Relaxed surfaces of LaPd2Ge2 (I4/mmm)

Miller indices refer to the conventional cell with roughly a = 4.4 Å, c = 10.1 Å. A slab's termination, or an adsorbate's site, needn't be the most stable one. Unless it was free, the lattice is the bulk crystal's, which may come from another functional.

A (103) slab (6 Ge, 3 La and 6 Pd atoms), relaxed in RPBE:
15
Lattice="4.4507 0 0 -2.2253 8.4189 0 0 0 22.4189" pbc="T T F"
Pd 2.226 1.455 8.22
Ge 0.001 7.335 8.201
La 2.225 4.977 8.634
Ge 0 2.501 8.659
Pd 2.226 8.239 9.054
Pd 0.001 6.416 10.602
Ge -0.001 3.843 10.906
La 2.225 1.36 11.209
Ge 2.226 7.296 11.513
Pd 2.225 4.724 11.817
Pd -0.001 2.901 13.365
Ge 0 0.219 13.76
La 0 6.163 13.785
Pd 2.225 1.266 14.199
Ge 2.224 3.805 14.218

A (103) slab with C added as an adsorbate (1 C, 12 Ge, 6 La and 12 Pd atoms), relaxed in RPBE with the first 16 atoms held:
31
Lattice="2.2253 8.4189 0 -8.9014 0 0 0 0 22.4189" pbc="T T F"
Pd -6.676 1.455 6.97
Pd -2.225 1.455 6.97
Ge -4.449 7.335 6.951
Ge 0.001 7.335 6.951
Ge -4.45 2.501 7.409
Ge 0 2.501 7.409
La -6.676 4.977 7.384
La -2.226 4.977 7.384
Pd -6.675 8.239 7.804
Pd -2.224 8.239 7.804
Pd -4.45 6.416 9.352
Pd 0.001 6.416 9.352
Ge -4.451 3.843 9.656
Ge -0.001 3.843 9.656
La -6.676 1.36 9.959
La -2.225 1.36 9.959
Ge -6.671 7.316 10.237
Ge -2.23 7.292 10.179
Pd -6.678 4.761 10.488
Pd -2.23 4.713 10.684
Pd -4.463 2.836 12.057
Pd 0.021 2.797 12.068
Ge -4.484 0.276 12.393
Ge 0.039 0.201 12.485
La -4.396 6.176 12.634
La -0.044 6.193 12.63
Ge -6.679 3.728 12.838
Pd -2.229 1.092 12.978
Pd -6.671 1.224 13.016
Ge -2.214 3.563 13.063
C -2.217 5.438 13.146

A (103) slab with C added as an adsorbate (1 C, 12 Ge, 6 La and 12 Pd atoms), relaxed in RPBE with the first 16 atoms held:
31
Lattice="2.2253 8.4189 0 -8.9014 0 0 0 0 22.4189" pbc="T T F"
Pd -6.676 1.455 6.97
Pd -2.225 1.455 6.97
Ge -4.449 7.335 6.951
Ge 0.001 7.335 6.951
Ge -4.45 2.501 7.409
Ge 0 2.501 7.409
La -6.676 4.977 7.384
La -2.226 4.977 7.384
Pd -6.675 8.239 7.804
Pd -2.224 8.239 7.804
Pd -4.45 6.416 9.352
Pd 0.001 6.416 9.352
Ge -4.451 3.843 9.656
Ge -0.001 3.843 9.656
La -6.676 1.36 9.959
La -2.225 1.36 9.959
Ge -6.673 7.151 10.059
Ge -2.225 7.373 10.305
Pd -6.687 4.617 10.604
Pd -2.212 4.781 10.596
C -6.713 8.095 11.689
Pd -4.456 3.222 12.117
Pd -0.009 3.302 12.201
Ge -4.449 0.507 12.515
La -4.612 6.599 12.56
La 0.164 6.592 12.556
Ge -2.291 4.182 13.035
Pd -6.59 1.673 13.132
Pd -2.315 1.676 13.131
Ge -6.63 4.18 13.111
Ge 0 0.81 13.248

A (103) slab with CH3 added as an adsorbate (1 C, 12 Ge, 3 H, 6 La and 12 Pd atoms), relaxed in RPBE with the first 16 atoms held:
34
Lattice="2.2253 8.4189 0 -8.9014 0 0 0 0 22.4189" pbc="T T F"
Pd -6.676 1.455 6.97
Pd -2.225 1.455 6.97
Ge -4.449 7.335 6.951
Ge 0.001 7.335 6.951
Ge -4.45 2.501 7.409
Ge 0 2.501 7.409
La -6.676 4.977 7.384
La -2.226 4.977 7.384
Pd -6.675 8.239 7.804
Pd -2.224 8.239 7.804
Pd -4.45 6.416 9.352
Pd 0.001 6.416 9.352
Ge -4.451 3.843 9.656
Ge -0.001 3.843 9.656
La -6.676 1.36 9.959
La -2.225 1.36 9.959
Ge -6.672 7.3 10.242
Ge -2.227 7.283 10.261
Pd -6.679 4.715 10.592
Pd -2.225 4.71 10.689
Pd -4.445 2.933 12.127
Pd 0.013 2.947 12.135
Ge -4.461 0.234 12.482
Ge 0.024 0.249 12.467
La -4.478 6.214 12.521
La 0.037 6.233 12.523
Pd -2.218 1.245 12.948
Pd -6.669 1.292 12.959
Ge -6.664 3.82 12.999
Ge -2.218 3.767 13.025
C -2.252 4.811 14.834
H -1.351 5.414 15.043
H -3.13 5.458 15.014
H -2.284 4.013 15.588
